Relaxed crystal structures

ZrMo2O8 (Pmn21), relaxed in r2SCAN+rVV10:
{"group": "Pmn2_1", "cell": {"a": 5.896, "b": 7.287, "c": 9.168}, "sites": [["Zr", "2a", 0, 0.2376, 0], ["Mo", "2a", 0, 0.0816, 0.4026], ["Mo", "2a", 0, 0.5447, 0.6757], ["O", "2a", 0, 0.1257, 0.2123], ["O", "2a", 0, 0.283, 0.498], ["O", "2a", 0, 0.3453, 0.7937], ["O", "2a", 0, 0.7228, 0.7944], ["O", "4b", 0.2434, 0.9489, 0.45], ["O", "4b", 0.2446, 0.4195, 0.0727]]}

Ag2Mo2O7 (P-1), relaxed in r2SCAN+rVV10:
{"group": "P-1", "cell": {"a": 6.074, "b": 7.394, "c": 7.632, "alpha": 111.53, "beta": 92.2, "gamma": 114.18}, "sites": [["Ag", "2i", 0.1915, 0.2028, 0.219], ["Ag", "2i", 0.218, 0.7227, 0.5411], ["Mo", "2i", 0.2472, 0.7353, 0.051], ["Mo", "2i", 0.3317, 0.3294, 0.7456], ["O", "2i", 0.0748, 0.3798, 0.8898], ["O", "2i", 0.1525, 0.7673, 0.85], ["O", "2i", 0.1646, 0.0503, 0.6607], ["O", "2i", 0.256, 0.399, 0.5638], ["O", "2i", 0.3523, 0.6317, 0.2672], ["O", "2i", 0.3798, 0.9987, 0.2349], ["O", "2i", 0.4888, 0.3271, 0.028]]}

K2Mo2O7 (P-1), relaxed in r2SCAN+rVV10:
{"group": "P-1", "cell": {"a": 6.908, "b": 7.18, "c": 7.478, "alpha": 82.66, "beta": 67.59, "gamma": 85.27}, "sites": [["K", "2i", 0.1925, 0.3362, 0.3499], ["K", "2i", 0.2672, 0.8809, 0.0643], ["Mo", "2i", 0.2443, 0.4156, 0.8177], ["Mo", "2i", 0.3266, 0.8489, 0.5526], ["O", "2i", 0.0245, 0.5856, 0.1391], ["O", "2i", 0.1106, 0.9627, 0.7104], ["O", "2i", 0.2175, 0.7038, 0.4489], ["O", "2i", 0.3202, 0.2692, 0.9863], ["O", "2i", 0.3524, 0.6518, 0.7664], ["O", "2i", 0.3714, 0.3152, 0.5993], ["O", "2i", 0.4463, 0.03, 0.3547]]}

Rb2MoO4 (C2/m), relaxed in r2SCAN+rVV10:
{"group": "C2/m", "cell": {"a": 12.755, "b": 6.141, "c": 7.678, "beta": 114.27}, "sites": [["Rb", "4i", 0.0081, 0, 0.2408], ["Rb", "4i", 0.3396, 0, 0.2571], ["Mo", "4i", 0.3308, 0, 0.7801], ["O", "4i", 0.1825, 0, 0.6227], ["O", "4i", 0.4199, 0, 0.6538], ["O", "8j", 0.1407, 0.2652, 0.0747]]}

Pb2MoO5 (C2/m), relaxed in r2SCAN+rVV10:
{"group": "C2/m", "cell": {"a": 14.148, "b": 5.771, "c": 7.264, "beta": 114.59}, "sites": [["Pb", "4i", 0.0126, 0, 0.2581], ["Pb", "4i", 0.3619, 0, 0.8791], ["Mo", "4i", 0.3335, 0, 0.3362], ["O", "4g", 0, 0.2465, 0], ["O", "4i", 0.2036, 0, 0.3101], ["O", "4i", 0.4187, 0, 0.5996], ["O", "8j", 0.1468, 0.2555, 0.7893]]}

HgMoO4 (C2/c), relaxed in r2SCAN+rVV10:
{"group": "C2/c", "cell": {"a": 11.314, "b": 6.021, "c": 5.103, "beta": 112.23}, "sites": [["Hg", "4c", 0.25, 0.25, 0], ["Mo", "4e", 0, 0.1938, 0.25], ["O", "8f", 0.098, 0.0902, 0.0357], ["O", "8f", 0.1142, 0.3691, 0.4743]]}

SrMoO4 (I41/a), relaxed in r2SCAN+rVV10:
{"group": "I4_1/a", "origin": 2, "cell": {"a": 5.385, "c": 11.897}, "sites": [["Sr", "4a", 0, 0.25, 0.125], ["Mo", "4b", 0, 0.25, 0.625], ["O", "16f", 0.1402, 0.0137, 0.7072]]}
